Relaxed surfaces of SnPtO4 (P2/m)

Miller indices refer to the conventional cell with roughly a = 4.6 Å, b = 3.2 Å, c = 4.7 Å, beta = 90.3°. A slab's termination, or an adsorbate's site, needn't be the most stable one. Unless it was free, the lattice is the bulk crystal's, which may come from another functional.

A (101) slab (20 O, 5 Pt and 5 Sn atoms), relaxed in r2SCAN:
30
Lattice="3.1969 0 0 0 6.5395 0 0 0 29.9286" pbc="T T F"
O 0 6.302 7.136
O 1.598 2.027 8.059
Pt 1.598 0.003 8.315
Sn 0 3.269 8.468
O 1.598 4.551 8.499
O 0 0.284 9.58
O 0 3.163 10.48
O 1.598 5.283 11.548
Sn 0 0.032 11.632
Pt 1.598 3.291 11.699
O 1.598 1.305 11.812
O 0 3.417 12.908
O 0 6.414 13.726
O 1.598 1.962 14.868
Sn 0 3.238 14.964
Pt 1.598 6.508 14.964
O 1.598 4.514 15.061
O 0 0.062 16.203
O 0 3.059 17.021
O 1.598 5.171 18.116
Pt 1.598 3.184 18.23
Sn 0 6.443 18.297
O 1.598 1.193 18.38
O 0 3.313 19.448
O 0 6.192 20.348
O 1.598 1.925 21.43
Sn 0 3.207 21.46
Pt 1.598 6.473 21.614
O 1.598 4.449 21.869
O 0 0.173 22.792

A (201) slab (20 O, 5 Pt and 5 Sn atoms), relaxed in r2SCAN with the first 12 atoms held:
30
Lattice="3.1969 0 0 0 10.3789 0 0 0 25.2815" pbc="T T F"
Pt 1.598 3.1 10.723
O 1.598 5.01 11.296
O 0 9.631 11.616
Sn 0 6.201 11.762
O 0 2.77 11.908
O 1.598 7.391 12.228
Pt 1.598 9.301 12.801
O 1.598 0.831 13.374
O 0 5.452 13.694
Sn 0 2.022 13.84
O 0 8.971 13.986
O 1.598 3.213 14.305
O 1.598 3.825 6.732
O 0 6.942 7.504
Sn 0 4.579 7.664
Pt 1.598 7.262 8.724
O 1.598 5.363 8.784
O 1.598 9.366 8.813
O 0 3.308 9.484
Sn 0 10.305 9.715
O 0 7.391 9.984
O 1.598 1.178 10.092
Pt 1.598 5.11 14.89
O 1.598 6.985 15.514
O 0 1.407 15.832
Sn 0 8.265 15.915
O 0 4.776 16.031
O 1.598 9.23 16.643
Pt 1.598 1.622 17.024
O 0 1.805 18.125
